Relaxed structures: FrPbF3

In FrPbF3, one Pb atom in 6 was replaced by In or Sn. All runs used one cell of 30 atoms, in which the atoms and the lattice relaxed.

FrPbF3 (R3c), relaxed in HSE06 (VASP):
{"group": "R3c", "cell": {"a": 6.962, "c": 16.572}, "sites": [["F", "18b", 0.0276, 0.4728, 0.0067], ["Fr", "6a", 0, 0, 0.0014], ["Pb", "6a", 0, 0, 0.2529]]}

In substituting for Pb in FrPbF3 (R3c), 1 in 6, spin-polarized, relaxed in HSE06 (VASP):
30
Lattice="-6.8596 0 0 -3.4298 -5.9406 0 0 0 16.7239" pbc="T T T"
F -7.006 -5.94 0.116
F -5.072 -3.097 0.116
F -8.501 -2.844 0.116
Fr 0 0 0.171
Pb -6.86 -3.96 1.547
F -5.171 -5.076 2.946
F -8.67 -4.865 2.946
Fr -3.43 -1.98 2.906
F -6.738 -1.94 2.946
In 0 0 4.251
F -3.558 -4.118 5.604
Fr -6.86 -3.96 5.605
F -1.515 -1.022 5.604
F -5.217 -0.801 5.604
Pb -3.43 -1.98 6.968
Fr 0 0 8.33
F -1.889 -3.073 8.415
F -5.146 -2.768 8.415
F -3.254 -0.1 8.415
Pb -6.86 -3.96 9.804
F -8.41 -5.09 11.232
F -5.106 -4.738 11.232
F -7.063 -2.053 11.232
Fr -3.43 -1.98 11.175
Pb 0 0 12.614
Fr -6.86 -3.96 14.036
F -3.244 -3.993 14.029
F -5.266 -1.135 14.029
F -1.779 -0.812 14.029
Pb -3.43 -1.98 15.428

In substituting for Pb in FrPbF3 (R3c), 1 in 6, spin-polarized, relaxed in PBEsol (VASP):
30
Lattice="-6.7832 0 0 -3.3916 -5.8744 0 0 0 16.4595" pbc="T T T"
F -4.982 -3.093 0.133
F -1.614 -2.768 0.133
F -3.579 -0.013 0.133
Fr 0 0 0.132
Pb -6.783 -3.916 1.516
Fr -3.392 -1.958 2.838
F -5.134 -5.058 2.915
F -8.597 -4.774 2.915
F -6.619 -1.917 2.915
In 0 0 4.175
F -3.569 -4.064 5.524
Fr -6.783 -3.916 5.502
F -1.479 -1.059 5.524
F -5.127 -0.752 5.524
Pb -3.392 -1.958 6.832
Fr 0 0 8.18
F -1.892 -3.079 8.291
F -5.112 -2.697 8.291
F -3.171 -0.099 8.291
Pb -6.783 -3.916 9.627
Fr -3.392 -1.958 10.97
F -8.288 -5.065 11.064
F -5.036 -4.646 11.064
F -7.025 -2.038 11.064
Pb 0 0 12.396
F -3.167 -3.963 13.824
Fr -6.783 -3.916 13.785
F -5.24 -1.15 13.824
F -1.768 -0.761 13.824
Pb -3.392 -1.958 15.174

In substituting for Pb in FrPbF3 (R3c), 1 in 6, spin-polarized, relaxed in r2SCAN (VASP):
30
Lattice="-6.816 0 0 -3.408 -5.9028 0 0 0 16.5992" pbc="T T T"
F -5.034 -3.086 0.123
F -1.627 -2.816 0.123
F -3.564 -0.001 0.123
Fr 0 0 0.162
Pb -6.816 -3.935 1.532
F -5.134 -5.057 2.934
F -8.629 -4.831 2.934
Fr -3.408 -1.968 2.882
F -6.686 -1.917 2.934
In 0 0 4.217
F -3.548 -4.088 5.567
Fr -6.816 -3.935 5.564
F -1.502 -1.029 5.567
F -5.174 -0.786 5.567
Pb -3.408 -1.968 6.893
Fr 0 0 8.261
F -1.887 -3.064 8.356
F -5.119 -2.737 8.356
F -3.219 -0.102 8.356
Pb -6.816 -3.935 9.713
Fr -3.408 -1.968 11.081
F -8.344 -5.068 11.152
F -5.07 -4.692 11.152
F -7.033 -2.045 11.152
Pb 0 0 12.505
F -3.211 -3.971 13.928
Fr -6.816 -3.935 13.926
F -5.242 -1.136 13.928
F -1.771 -0.795 13.928
Pb -3.408 -1.968 15.305

Sn substituting for Pb in FrPbF3 (R3c), 1 in 6, relaxed in HSE06 (VASP):
30
Lattice="-7.0292 0 0 -3.5146 -6.0874 0 0 0 16.3991" pbc="T T T"
F -4.888 -3.23 0.095
F -1.788 -2.618 0.095
F -3.868 -0.24 0.095
Fr 0 0 0.107
Pb -7.029 -4.058 1.465
Fr -3.515 -2.029 2.741
F -5.756 -5.282 2.914
F -8.725 -4.549 2.914
F -6.606 -2.344 2.914
Sn 0 0 4.219
Fr -7.029 -4.058 5.471
F -3.772 -4.421 5.566
F -1.314 -1.056 5.566
F -5.457 -0.61 5.566
Pb -3.515 -2.029 6.847
F -2.114 -3.147 8.253
F -5.183 -2.683 8.253
F -3.246 -0.257 8.253
Fr 0 0 8.279
Pb -7.029 -4.058 9.594
F -8.438 -5.221 10.991
F -5.318 -4.697 10.991
F -7.331 -2.257 10.991
Fr -3.515 -2.029 10.978
Pb 0 0 12.356
F -3.184 -4.284 13.749
Fr -7.029 -4.058 13.743
F -5.633 -1.188 13.749
F -1.727 -0.615 13.749
Pb -3.515 -2.029 15.084

Sn substituting for Pb in FrPbF3 (R3c), 1 in 6, relaxed in PBEsol (VASP):
30
Lattice="-6.8654 0 0 -3.4327 -5.9456 0 0 0 16.2201" pbc="T T T"
F -4.862 -3.161 0.128
F -1.697 -2.63 0.128
F -3.739 -0.154 0.128
Fr 0 0 0.076
Pb -6.865 -3.964 1.423
Fr -3.433 -1.982 2.729
F -5.482 -5.137 2.904
F -8.573 -4.575 2.904
F -6.541 -2.179 2.904
Sn 0 0 4.114
Fr -6.865 -3.964 5.42
F -3.671 -4.218 5.512
F -1.377 -1.07 5.512
F -5.25 -0.657 5.512
Pb -3.433 -1.982 6.727
Fr 0 0 8.143
F -2.007 -3.118 8.184
F -5.129 -2.648 8.184
F -3.162 -0.18 8.184
Pb -6.865 -3.964 9.45
Fr -3.433 -1.982 10.828
F -8.298 -5.132 10.889
F -5.137 -4.621 10.889
F -7.161 -2.139 10.889
Pb 0 0 12.179
F -3.129 -4.114 13.614
Fr -6.865 -3.964 13.558
F -5.431 -1.179 13.614
F -1.739 -0.653 13.614
Pb -3.433 -1.982 14.896

Sn substituting for Pb in FrPbF3 (R3c), 1 in 6, relaxed in optPBE-vdW (VASP) (doubtful):
30
Lattice="-6.9511 0 0 -3.4755 -6.0198 0 0 0 16.7568" pbc="T T T"
F -5.018 -3.191 0.111
F -1.679 -2.75 0.111
F -3.73 -0.079 0.111
Fr 0 0 0.09
Pb -6.951 -4.013 1.491
Fr -3.476 -2.007 2.84
F -5.431 -5.19 2.959
F -8.73 -4.741 2.959
F -6.692 -2.109 2.959
Sn 0 0 4.27
Fr -6.951 -4.013 5.622
F -3.668 -4.185 5.683
F -1.493 -1.084 5.683
F -5.265 -0.751 5.683
Pb -3.476 -2.007 6.987
F -1.934 -3.135 8.449
F -5.224 -2.777 8.449
F -3.269 -0.107 8.449
Fr 0 0 8.43
Pb -6.951 -4.013 9.798
F -8.503 -5.176 11.243
F -5.168 -4.776 11.243
F -7.182 -2.088 11.243
Fr -3.476 -2.007 11.213
Pb 0 0 12.614
Fr -6.951 -4.013 14.03
F -3.23 -4.086 14.051
F -5.399 -1.179 14.051
F -1.797 -0.754 14.051
Pb -3.476 -2.007 15.42
